Relaxed structures: P63/mmc C(0001) on Pnma Cs2S(001)

26 cells of C(0001) on 3 of Cs2S(001), with [7-5-20] along [100]; the film is strained by +4.7% and −4.4% in the plane and −0.1% along its normal. The learned potential PET-MAD placed the film on the substrate, for up to three pairs of terminations. DFT then relaxed up to 6 Å on each side of the interface, with the rest of the substrate held and the rest of the film rigid, and the same atoms of each slab alone.

The strained slab of P63/mmc C(0001) alone (C208), relaxed in r2SCAN+rVV10:
208
Lattice="0 8.469 0 -16.0619 0 0 0 0 24" pbc="T T F"
C -12.942 0.015 7.067
C -2.244 0.026 7.067
C -9.039 0.347 7.068
C -3.675 0.34 7.067
C -15.835 0.68 7.068
C -10.469 0.662 7.067
C -6.57 1.001 7.068
C -1.205 0.99 7.066
C -13.364 1.333 7.067
C -8.001 1.313 7.067
C -14.795 1.642 7.066
C -4.097 1.659 7.068
C -10.89 1.981 7.067
C -5.53 1.962 7.066
C -12.321 2.29 7.066
C -1.623 2.309 7.067
C -8.42 2.633 7.067
C -3.055 2.618 7.066
C -9.851 2.944 7.066
C -15.217 2.96 7.067
C -5.95 3.281 7.067
C -0.586 3.273 7.066
C -12.746 3.607 7.067
C -7.38 3.594 7.066
C -14.177 3.921 7.066
C -3.481 3.934 7.067
C -4.912 4.244 7.066
C -10.275 4.261 7.067
C -11.707 4.568 7.066
C -1.008 4.592 7.067
C -7.803 4.912 7.067
C -2.44 4.895 7.067
C -14.597 5.24 7.067
C -9.234 5.221 7.067
C -16.028 5.551 7.067
C -5.33 5.563 7.068
C -12.128 5.887 7.067
C -6.762 5.872 7.066
C -13.558 6.202 7.067
C -2.861 6.214 7.067
C -9.659 6.538 7.068
C -4.292 6.526 7.067
C -11.09 6.851 7.066
C -0.391 6.868 7.068
C -7.184 7.19 7.068
C -1.823 7.177 7.067
C -13.98 7.52 7.068
C -8.616 7.497 7.067
C -15.413 7.83 7.067
C -4.713 7.844 7.067
C -11.511 8.171 7.068
C -6.144 8.153 7.067
C -14.342 0.3 10.423
C -8.979 0.284 10.423
C -15.773 0.612 10.423
C -5.075 0.627 10.423
C -6.507 0.934 10.423
C -11.871 0.952 10.423
C -13.302 1.263 10.423
C -2.603 1.279 10.423
C -9.4 1.601 10.423
C -4.035 1.589 10.423
C -10.831 1.914 10.423
C -0.133 1.93 10.423
C -1.564 2.243 10.424
C -6.928 2.252 10.423
C -13.724 2.581 10.423
C -8.359 2.563 10.423
C -15.155 2.893 10.423
C -4.458 2.905 10.423
C -11.253 3.231 10.423
C -5.889 3.216 10.423
C -12.684 3.545 10.423
C -1.988 3.559 10.423
C -8.781 3.881 10.423
C -3.419 3.868 10.423
C -15.578 4.21 10.423
C -10.212 4.194 10.423
C -6.31 4.534 10.423
C -0.947 4.521 10.423
C -7.741 4.844 10.423
C -13.106 4.862 10.423
C -14.537 5.173 10.423
C -3.839 5.186 10.423
C -10.636 5.512 10.423
C -5.27 5.497 10.424
C -12.066 5.825 10.423
C -1.369 5.838 10.424
C -2.799 6.149 10.424
C -8.162 6.162 10.423
C -14.961 6.49 10.423
C -9.593 6.473 10.423
C -5.691 6.814 10.423
C -0.33 6.801 10.423
C -12.489 7.142 10.423
C -7.122 7.127 10.423
C -13.921 7.451 10.423
C -3.221 7.467 10.423
C -10.019 7.79 10.423
C -4.652 7.778 10.424
C -11.449 8.104 10.423
C -0.75 8.117 10.423
C -7.549 8.443 10.423
C -2.181 8.43 10.423
C -8.98 0.266 13.762
C -3.616 0.254 13.761
C -15.775 0.592 13.762
C -10.412 0.58 13.761
C -6.509 0.917 13.762
C -1.145 0.906 13.761
C -13.304 1.243 13.762
C -7.94 1.232 13.761
C -14.736 1.557 13.761
C -4.038 1.569 13.762
C -10.833 1.895 13.762
C -5.469 1.883 13.761
C -12.265 2.209 13.761
C -1.567 2.22 13.762
C -8.362 2.546 13.762
C -2.998 2.534 13.761
C -15.157 2.872 13.762
C -9.794 2.86 13.761
C -5.891 3.197 13.762
C -0.527 3.186 13.761
C -12.686 3.523 13.762
C -7.323 3.512 13.761
C -14.118 3.837 13.761
C -3.42 3.849 13.762
C -10.215 4.175 13.762
C -4.852 4.163 13.761
C -11.647 4.489 13.761
C -0.949 4.5 13.762
C -7.744 4.826 13.762
C -2.381 4.814 13.761
C -9.176 5.14 13.761
C -14.54 5.152 13.762
C -15.971 5.466 13.761
C -5.273 5.478 13.762
C -12.069 5.803 13.762
C -6.705 5.792 13.761
C -13.5 6.117 13.761
C -2.802 6.129 13.762
C -4.234 6.443 13.761
C -9.598 6.455 13.762
C -11.029 6.769 13.761
C -0.331 6.78 13.762
C -7.127 7.106 13.762
C -1.763 7.095 13.761
C -13.922 7.432 13.762
C -8.558 7.42 13.761
C -15.354 7.746 13.761
C -4.655 7.758 13.762
C -11.451 8.083 13.762
C -6.087 8.072 13.761
C -12.883 8.398 13.761
C -2.184 8.409 13.762
C -7.658 0.127 17.344
C -2.294 0.115 17.343
C -9.089 0.441 17.343
C -14.453 0.453 17.344
C -15.885 0.767 17.343
C -5.187 0.779 17.344
C -11.982 1.104 17.344
C -6.618 1.093 17.343
C -13.414 1.418 17.343
C -2.716 1.43 17.344
C -4.147 1.744 17.343
C -9.511 1.756 17.344
C -10.943 2.07 17.343
C -0.245 2.082 17.344
C -7.04 2.407 17.344
C -1.676 2.396 17.343
C -13.835 2.733 17.344
C -8.472 2.721 17.343
C -15.267 3.047 17.343
C -4.569 3.059 17.344
C -11.364 3.385 17.344
C -6 3.373 17.343
C -12.796 3.698 17.343
C -2.098 3.71 17.344
C -8.893 4.036 17.344
C -3.529 4.024 17.343
C -10.325 4.35 17.343
C -15.689 4.362 17.344
C -6.422 4.687 17.344
C -1.058 4.676 17.343
C -13.218 5.013 17.344
C -7.854 5.001 17.343
C -14.649 5.327 17.343
C -3.951 5.339 17.344
C -10.747 5.665 17.344
C -5.383 5.653 17.343
C -12.178 5.979 17.343
C -1.48 5.99 17.344
C -8.276 6.316 17.344
C -2.912 6.304 17.343
C -15.071 6.642 17.344
C -9.707 6.63 17.343
C -5.804 6.968 17.344
C -0.441 6.956 17.343
C -12.6 7.293 17.344
C -7.236 7.282 17.343
C -14.031 7.607 17.343
C -3.333 7.619 17.344
C -10.129 7.945 17.344
C -4.765 7.933 17.343
C -11.56 8.259 17.343
C -0.862 8.271 17.344
